Relaxed structures: Pnma Ba3GeO(010) on R-3 BaSnF6(10-10)

1 cell of Ba3GeO(010) on 1 of BaSnF6(10-10), with [100] along [0001]; the film is strained by −2.5% and −3.5% in the plane and +2.5% along its normal. The learned potential PET-MAD placed the film on the substrate, for up to three pairs of terminations. DFT then relaxed up to 6 Å on each side of the interface, with the rest of the substrate held and the rest of the film rigid, and the same atoms of each slab alone.

The interface (39 Ba, 54 F, 10 Ge, 10 O and 9 Sn atoms), relaxed in r2SCAN+rVV10:
122
Lattice="7.3183 0 0 0 7.32 0 0 0 61.44" pbc="T T F"
F 4.751 7.032 6.867
F 0.139 1.068 7.223
F 0.073 5.905 7.943
Sn 6.116 0.057 8.244
Ba 2.408 7.28 8.453
F 4.872 1.552 8.723
F 7.182 3.288 9.048
F 2.455 4.726 9.273
F 4.919 6.193 9.35
F 7.251 0.455 9.846
F 2.405 2.183 9.924
Sn 1.196 3.681 10.409
Ba 4.909 3.658 10.489
F 0.045 5.209 10.898
F 2.436 6.918 11.117
F 4.852 1.095 11.498
F 0.043 2.609 11.618
F 2.478 4.051 11.875
F 4.881 5.833 12.202
Sn 3.655 0.002 12.625
Ba 7.302 0.028 12.567
F 2.428 1.502 13.002
F 4.867 3.245 13.232
F 0.012 4.747 13.62
F 2.428 6.233 13.721
F 4.891 0.415 14.109
F 0.012 2.158 14.339
Ba 2.439 3.66 14.727
Sn 6.099 3.66 14.727
F 4.867 5.162 15.115
F 7.307 6.905 15.345
F 2.451 1.087 15.733
F 4.867 2.573 15.834
F 0.012 4.075 16.222
F 2.451 5.818 16.452
Sn 1.22 0 16.84
Ba 4.879 0 16.84
F 7.307 1.502 17.228
F 2.428 3.245 17.459
F 4.891 4.747 17.846
F 7.307 6.233 17.947
F 2.451 0.415 18.335
F 4.891 2.158 18.565
Ba 0 3.66 18.953
Sn 3.659 3.66 18.953
F 2.428 5.162 19.341
F 4.867 6.905 19.572
F 0.012 1.087 19.959
F 2.428 2.573 20.06
F 4.891 4.075 20.448
F 7.295 5.807 20.673
Ba 2.425 0.001 21.058
Sn 6.098 0.005 21.06
F 4.869 1.48 21.528
F 7.272 3.167 21.679
F 2.357 4.771 22.079
F 4.885 6.296 22.258
F 0.037 0.403 22.53
F 2.42 2.118 22.774
Sn 1.172 3.585 23.162
Ba 4.81 3.728 23.208
F 7.264 5.09 23.518
F 7.251 2.603 24.367
F 2.413 4.125 24.587
F 2.131 0.189 25.06
F 4.556 2.01 25.138
Ba 6.869 7.106 25.251
F 5.084 5.071 25.439
Sn 3.324 1.159 26.628
F 1.742 2.521 26.685
Ba 2.795 5.183 27.035
Ba 6.593 3.457 27.121
O 0.41 5.711 27.151
F 6.124 0.928 27.354
F 4.075 3.008 27.716
Ba 7.063 6.889 29.297
Ba 3.386 2.478 30.178
Ge 3.268 6.502 30.261
Ge 7.036 2.821 30.559
Ba 5.141 4.989 32.415
Ba 1.46 4.635 32.519
O 3.43 2.939 32.921
O 7.073 6.532 33.115
Ba 1.834 0.792 33.28
Ba 5.494 1.355 33.28
Ge 7.257 2.833 35.607
Ba 3.305 3.401 35.606
Ba 6.961 6.065 35.607
Ge 3.599 6.633 35.607
Ba 1.831 0.796 37.931
Ba 5.488 1.352 37.935
O 3.381 2.902 38.351
O 7.036 6.563 38.352
Ba 1.269 4.461 38.769
Ba 4.928 5.007 38.769
Ba 3.45 2.405 41.092
Ge 6.817 2.977 41.093
Ge 3.162 6.489 41.094
Ba 7.111 7.063 41.09
Ba 1.27 4.459 43.417
Ba 4.934 5.006 43.413
O 3.38 2.903 43.834
O 7.035 6.564 43.833
Ba 1.834 0.792 44.25
Ba 5.494 1.355 44.25
Ge 7.257 2.833 46.577
Ba 3.305 3.401 46.575
Ba 6.961 6.065 46.577
Ge 3.599 6.633 46.576
Ba 1.831 0.796 48.901
Ba 5.488 1.352 48.905
O 7.041 6.614 49.269
O 3.381 2.861 49.419
Ba 1.308 4.55 49.793
Ba 4.997 5.008 49.77
Ba 3.454 2.28 52.02
Ge 3.174 6.414 52.005
Ge 6.777 3.231 52.082
Ba 7.083 0.038 52.289
Ba 1.341 4.676 54.287
Ba 5.018 5.003 54.355
O 6.954 6.188 54.476

The strained slab of Pnma Ba3GeO(010) alone (30 Ba, 10 Ge and 10 O atoms), relaxed in r2SCAN+rVV10:
50
Lattice="7.3183 0 0 0 7.32 0 0 0 40.32" pbc="T T F"
Ba 2.354 6.487 6.568
Ba 6.473 3.822 6.784
O 0.16 5.906 6.957
Ba 6.799 6.853 9.218
Ba 3.166 2.547 9.447
Ge 3.19 6.532 9.65
Ge 6.808 2.805 9.755
Ba 1.257 4.52 11.8
Ba 4.937 4.874 11.809
O 3.254 2.836 12.128
O 6.919 6.489 12.238
Ba 1.703 0.719 12.546
Ba 5.363 1.281 12.546
Ge 7.126 2.759 14.873
Ba 3.174 3.328 14.872
Ba 6.83 5.991 14.873
Ge 3.468 6.56 14.873
Ba 1.7 0.723 17.197
Ba 5.357 1.278 17.201
O 3.249 2.828 17.616
O 6.905 6.49 17.617
Ba 1.138 4.387 18.035
Ba 4.797 4.933 18.035
Ba 3.319 2.332 20.358
Ge 6.686 2.904 20.358
Ge 3.03 6.416 20.36
Ba 6.98 6.99 20.356
Ba 1.139 4.385 22.683
Ba 4.803 4.932 22.678
O 3.248 2.829 23.1
O 6.904 6.49 23.098
Ba 1.703 0.719 23.516
Ba 5.363 1.281 23.516
Ge 7.126 2.759 25.843
Ba 3.174 3.328 25.841
Ba 6.83 5.991 25.843
Ge 3.468 6.56 25.842
Ba 1.7 0.723 28.167
Ba 5.357 1.278 28.17
O 6.909 6.541 28.535
O 3.249 2.787 28.684
Ba 4.866 4.935 29.035
Ba 1.176 4.477 29.059
Ba 3.323 2.207 31.286
Ge 6.646 3.157 31.347
Ge 3.042 6.341 31.27
Ba 6.952 7.285 31.555
Ba 1.21 4.602 33.553
Ba 4.887 4.93 33.621
O 6.822 6.114 33.742
